Relaxed structures: Fm-3m Ac(100) on I4mm Pb2ZrTiO6(110) [perovskite (100)]

2 cells of Ac(100) on 1 of Pb2ZrTiO6(110), with [010] along [1-11]; the film is strained by +3.6% and +0.5% in the plane and −3.9% along its normal. The learned potential PET-MAD placed the film on the substrate, for up to three pairs of terminations. DFT then relaxed up to 6 Å on each side of the interface, with the rest of the substrate held and the rest of the film rigid, and the same atoms of each slab alone.

The interface (Ac10O30Pb10Ti5Zr5), relaxed in r2SCAN+rVV10:
60
Lattice="5.7721 0 0 -0.1768 5.7694 0 0 0 43.2" pbc="T T F"
Pb 1.295 1.424 6.608
O 4.802 1.561 6.579
O 1.714 3.699 6.709
Pb 4.099 3.858 6.678
Ti 1.473 4.09 8.53
O -0.028 5.157 8.47
O 2.815 5.531 8.497
Zr 4.496 1.129 8.573
O 3.434 2.858 8.629
O 0.628 2.261 8.674
O 1.745 3.916 10.541
Pb 4.185 4.093 10.634
O 4.719 1.111 10.662
Pb 1.432 1.33 10.687
Ti 4.495 1.239 12.62
O 0.276 2.449 12.62
O 3.178 2.515 12.62
Zr 1.508 4.136 12.62
O 3.156 5.418 12.62
O 0.105 5.496 12.62
O 4.691 1.049 14.57
Pb 1.448 1.395 14.629
Pb 4.246 4.279 14.629
O 1.716 3.934 14.688
Zr 4.482 1.251 16.638
O 0.358 2.534 16.638
O 3.08 2.611 16.638
Ti 1.52 4.124 16.638
O 3.074 5.334 16.638
O 0.204 5.4 16.638
Pb 1.448 1.395 18.647
O 1.716 3.934 18.588
Pb 4.246 4.279 18.647
O 4.691 1.049 18.706
Ti 4.498 1.24 20.657
O 0.34 2.389 20.696
O 3.211 2.587 20.747
Zr 1.523 4.113 20.658
O 3.089 5.46 20.75
O 0.018 5.404 20.774
Pb 1.475 1.4 22.54
Pb 4.304 4.292 22.491
O 4.684 1.081 22.692
O 1.656 3.861 22.802
Zr 4.447 1.25 24.693
Ti 1.47 4.141 24.733
O 0.146 2.688 25.037
O 2.977 2.665 25.007
O 0.067 5.492 25.016
O 2.869 5.497 25.039
Ac 1.575 1.245 26.723
Ac 4.369 4.112 26.717
Ac 4.474 1.224 29.83
Ac 1.5 4.108 29.854
Ac 1.59 1.222 32.481
Ac 4.388 4.107 32.481
Ac 4.466 1.23 35.086
Ac 1.492 4.115 35.086
Ac 1.573 1.236 37.641
Ac 4.371 4.121 37.641

The strained slab of Fm-3m Ac(100) alone (Ac10), relaxed in r2SCAN+rVV10:
10
Lattice="5.7721 0 0 -0.1768 5.7694 0 0 0 24" pbc="T T F"
Ac 1.665 1.163 6.731
Ac 4.463 4.047 6.736
Ac 4.55 1.163 9.341
Ac 1.578 4.045 9.341
Ac 1.668 1.16 11.998
Ac 4.466 4.044 11.998
Ac 4.545 1.168 14.603
Ac 1.57 4.052 14.603
Ac 1.652 1.174 17.158
Ac 4.449 4.059 17.158

The interface (Ac10O30Pb10Ti5Zr5), relaxed in r2SCAN+rVV10:
60
Lattice="5.7721 0 0 -0.1768 5.7694 0 0 0 44.8" pbc="T T F"
O 0.216 2.483 7.084
O 0.097 5.491 7.148
O 3.113 5.479 7.091
O 3.178 2.519 7.17
Zr 1.514 4.131 7.167
Ti 4.5 1.241 7.267
Pb 4.305 4.229 8.935
Pb 1.519 1.359 8.96
O 4.66 1.079 9.062
O 1.671 3.965 9.115
Zr 4.483 1.246 11.143
O 0.354 2.541 11.132
O 3.076 2.59 11.095
Ti 1.515 4.126 11.135
O 3.079 5.32 11.129
O 0.221 5.396 11.118
Pb 1.448 1.395 13.119
O 1.716 3.934 13.06
Pb 4.246 4.279 13.119
O 4.691 1.049 13.177
Ti 4.495 1.239 15.128
O 0.276 2.449 15.128
O 3.178 2.515 15.128
Zr 1.508 4.136 15.128
O 3.156 5.418 15.128
O 0.105 5.496 15.128
O 4.691 1.049 17.078
Pb 1.448 1.395 17.137
Pb 4.246 4.279 17.137
O 1.716 3.934 17.196
Zr 4.482 1.251 19.146
O 0.358 2.534 19.146
O 3.08 2.611 19.146
Ti 1.52 4.124 19.146
O 3.074 5.334 19.146
O 0.204 5.4 19.146
Pb 1.448 1.399 21.145
O 1.701 3.947 21.098
Pb 4.249 4.284 21.148
O 4.71 1.026 21.209
Ti 4.475 1.264 23.141
O 0.25 2.465 23.119
O 3.177 2.531 23.085
O 3.127 5.455 23.129
Zr 1.516 4.128 23.166
O 0.094 5.484 23.213
Pb 1.401 1.357 25.122
Pb 4.289 4.338 25.099
O 4.656 1.089 25.152
O 1.783 3.853 25.267
Ac 4.324 1.411 27.495
Ac 1.363 4.283 27.574
Ac 1.432 1.411 30.266
Ac 4.234 4.305 30.273
Ac 4.319 1.418 32.935
Ac 1.344 4.302 32.935
Ac 1.423 1.426 35.539
Ac 4.221 4.31 35.539
Ac 4.302 1.432 38.094
Ac 1.328 4.316 38.094
